Relaxed structures: Fm-3m LaSe(100) on R-3c AlF3(01-12)

5 cells of LaSe(100) on 4 of AlF3(01-12), with [031] along [2-1-10]; the film is strained by +3.9% and −0.3% in the plane and −0.4% along its normal. The learned potential PET-MAD placed the film on the substrate, for up to three pairs of terminations. DFT then relaxed up to 6 Å on each side of the interface, with the rest of the substrate held and the rest of the film rigid, and the same atoms of each slab alone.

The interface (48 Al, 144 F, 20 La and 20 Se atoms), relaxed in r2SCAN+rVV10:
232
Lattice="9.5902 0 0 0 9.9938 0 0 0 46.08" pbc="T T F"
F 4.311 1.122 6.83
F 9.107 1.122 6.83
F 4.311 6.119 6.83
F 9.107 6.119 6.83
F 1.519 2.048 8.211
F 6.314 2.048 8.211
F 1.105 4.502 8.156
F 5.901 4.502 8.156
F 1.519 7.045 8.211
F 6.314 7.045 8.211
F 1.105 9.499 8.156
F 5.901 9.499 8.156
Al 0.034 0.986 8.412
Al 4.83 0.986 8.412
Al 0.034 5.983 8.412
Al 4.83 5.983 8.412
Al 2.393 3.463 8.761
Al 7.189 3.463 8.761
Al 2.393 8.46 8.761
Al 7.189 8.46 8.761
F 3.85 2.482 8.922
F 8.645 2.482 8.922
F 3.426 4.879 8.874
F 8.221 4.879 8.874
F 3.85 7.479 8.922
F 8.645 7.479 8.922
F 3.426 9.876 8.874
F 8.221 9.876 8.874
F 0.468 0.884 10.265
F 5.263 0.884 10.265
F 0.468 5.881 10.265
F 5.263 5.881 10.265
F 1.852 3.39 10.405
F 6.647 3.39 10.405
F 1.852 8.387 10.405
F 6.647 8.387 10.405
F 3.352 1.811 11.706
F 8.147 1.811 11.706
F 3.835 4.304 11.703
F 8.63 4.304 11.703
F 3.352 6.808 11.706
F 8.147 6.808 11.706
F 3.835 9.301 11.703
F 8.63 9.301 11.703
Al 0.007 0.793 12.025
Al 4.803 0.793 12.025
Al 0.007 5.79 12.025
Al 4.803 5.79 12.025
Al 2.402 3.288 12.105
Al 7.197 3.288 12.105
Al 2.402 8.285 12.105
Al 7.197 8.285 12.105
F 0.957 2.273 12.422
F 5.752 2.273 12.422
F 1.441 4.771 12.422
F 6.236 4.771 12.422
F 0.957 7.27 12.422
F 5.752 7.27 12.422
F 1.441 9.768 12.422
F 6.236 9.768 12.422
F 4.311 0.692 13.802
F 9.106 0.692 13.802
F 2.882 3.191 13.802
F 7.677 3.191 13.802
F 4.311 5.689 13.802
F 9.106 5.689 13.802
F 2.882 8.187 13.802
F 7.677 8.187 13.802
F 1.441 1.61 15.181
F 6.236 1.61 15.181
F 0.957 4.108 15.181
F 5.752 4.108 15.181
F 1.441 6.607 15.181
F 6.236 6.607 15.181
F 0.957 9.105 15.181
F 5.752 9.105 15.181
Al 0 0.593 15.53
Al 4.795 0.593 15.53
Al 2.398 3.092 15.53
Al 7.193 3.092 15.53
Al 0 5.59 15.53
Al 4.795 5.59 15.53
Al 2.398 8.088 15.53
Al 7.193 8.088 15.53
F 3.839 2.075 15.879
F 8.634 2.075 15.879
F 3.354 4.573 15.879
F 8.149 4.573 15.879
F 3.839 7.072 15.879
F 8.634 7.072 15.879
F 3.354 9.57 15.879
F 8.149 9.57 15.879
F 0.484 0.494 17.259
F 5.28 0.494 17.259
F 1.913 2.993 17.259
F 6.708 2.993 17.259
F 0.484 5.491 17.259
F 5.28 5.491 17.259
F 1.913 7.99 17.259
F 6.708 7.99 17.259
F 3.354 1.412 18.638
F 8.149 1.412 18.638
F 3.839 3.911 18.638
F 8.634 3.911 18.638
F 3.354 6.409 18.638
F 8.149 6.409 18.638
F 3.839 8.908 18.638
F 8.634 8.908 18.638
Al 0 0.395 18.987
Al 4.795 0.395 18.987
Al 2.398 2.894 18.987
Al 7.193 2.894 18.987
Al 0 5.392 18.987
Al 4.795 5.392 18.987
Al 2.398 7.891 18.987
Al 7.193 7.891 18.987
F 0.957 1.877 19.336
F 5.752 1.877 19.336
F 1.441 4.376 19.336
F 6.236 4.376 19.336
F 0.957 6.874 19.336
F 5.752 6.874 19.336
F 1.441 9.373 19.336
F 6.236 9.373 19.336
F 4.311 0.297 20.716
F 9.106 0.297 20.716
F 2.882 2.795 20.716
F 7.677 2.795 20.716
F 4.311 5.294 20.716
F 9.106 5.294 20.716
F 2.882 7.792 20.716
F 7.677 7.792 20.716
F 1.448 1.23 22.104
F 6.255 1.213 22.076
F 0.982 3.709 22.113
F 5.764 3.699 22.096
F 1.459 6.225 22.098
F 6.249 6.202 22.076
F 0.952 8.689 22.087
F 5.754 8.674 22.091
Al 0.014 0.189 22.4
Al 0.013 5.198 22.395
Al 4.808 5.193 22.397
Al 4.82 0.185 22.52
Al 2.426 2.692 22.474
Al 7.196 2.669 22.466
Al 2.416 7.705 22.476
Al 7.186 7.693 22.468
F 3.852 1.698 22.785
F 8.663 1.669 22.808
F 3.366 4.196 22.815
F 8.179 4.162 22.788
F 3.859 6.672 22.803
F 8.651 6.673 22.79
F 3.334 9.178 22.796
F 8.174 9.163 22.81
F 0.567 0.099 24.115
F 0.541 5.116 24.108
F 5.348 5.073 24.109
F 5.284 0.093 24.159
F 6.759 2.578 24.23
F 6.723 7.491 24.219
F 1.994 2.66 24.275
F 1.926 7.634 24.255
F 8.627 8.549 25.449
F 3.387 6.022 25.453
F 8.606 3.561 25.572
Al 9.588 5.011 25.733
Al 4.828 5.065 25.745
F 8.111 5.962 25.697
Al 0.022 9.962 25.737
F 8.159 0.973 25.817
F 3.371 1.089 25.799
F 3.734 8.577 25.821
Al 7.157 2.514 26.013
F 3.76 3.672 25.966
Al 2.397 7.469 26.038
Al 7.184 7.548 25.992
Al 2.349 2.491 26.068
F 0.878 1.399 26.259
F 5.764 1.529 26.345
F 1.286 3.99 26.312
F 6.154 4.055 26.267
F 0.886 6.432 26.268
F 6.232 8.977 26.285
F 5.725 6.454 26.375
F 1.255 8.903 26.459
Al 4.69 0.012 26.686
F 2.857 6.918 27.648
F 7.956 7.571 27.58
F 7.64 2.805 27.677
F 2.375 2.412 27.804
Se 0.311 4.851 29.761
Se 8.041 0.739 29.93
La 1.354 1.883 29.933
La 7.093 3.73 29.912
La 3.128 5.965 29.937
Se 6.006 6.763 29.946
La 8.857 7.785 29.895
La 5.067 9.824 29.94
Se 4.24 2.93 30.028
Se 2.132 8.905 29.989
Se 1.288 1.855 32.941
Se 7.046 3.835 32.935
Se 3.186 5.85 32.947
Se 8.94 7.833 32.923
La 7.995 0.832 33
La 4.176 2.853 33.026
La 0.32 4.843 32.952
La 6.055 6.836 32.999
La 2.234 8.852 33.016
Se 5.112 9.843 32.986
Se 7.996 0.85 35.982
La 1.284 1.849 36.021
Se 4.16 2.848 35.982
La 7.038 3.848 36.021
Se 0.324 4.847 35.982
La 3.202 5.847 36.021
Se 6.078 6.846 35.982
La 8.956 7.846 36.021
Se 2.241 8.845 35.982
La 5.12 9.845 36.021
La 7.997 0.852 38.865
La 4.161 2.851 38.865
La 0.325 4.85 38.865
La 6.079 6.848 38.865
La 2.243 8.847 38.865
Se 1.286 1.849 39.146
Se 7.041 3.848 39.146
Se 3.205 5.847 39.146
Se 8.959 7.845 39.146
Se 5.122 9.844 39.146

The strained slab of Fm-3m LaSe(100) alone (20 La and 20 Se atoms), relaxed in r2SCAN+rVV10:
40
Lattice="9.5902 0 0 0 9.9938 0 0 0 22.4" pbc="T T F"
Se 8.151 0.884 6.511
Se 4.316 2.882 6.512
Se 0.48 4.881 6.51
Se 6.234 6.88 6.509
Se 2.397 8.88 6.51
La 1.438 1.884 6.804
La 7.193 3.884 6.804
La 3.356 5.882 6.804
La 9.111 7.878 6.804
La 5.275 9.876 6.804
La 8.152 0.88 9.642
La 4.314 2.881 9.643
La 0.479 4.879 9.64
La 6.233 6.877 9.64
La 2.398 8.874 9.641
Se 1.438 1.88 9.719
Se 7.192 3.879 9.719
Se 3.356 5.877 9.72
Se 9.11 7.877 9.72
Se 5.274 9.876 9.719
Se 8.151 0.875 12.685
La 1.439 1.875 12.723
Se 4.314 2.874 12.685
La 7.193 3.874 12.723
Se 0.478 4.873 12.685
La 3.357 5.873 12.723
Se 6.232 6.872 12.685
La 9.111 7.871 12.723
Se 2.396 8.87 12.685
La 5.275 9.87 12.723
La 8.152 0.878 15.568
La 4.316 2.877 15.568
La 0.48 4.875 15.568
La 6.234 6.874 15.568
La 2.398 8.873 15.568
Se 1.441 1.875 15.849
Se 7.196 3.874 15.849
Se 3.359 5.872 15.849
Se 9.114 7.871 15.849
Se 5.277 9.87 15.849
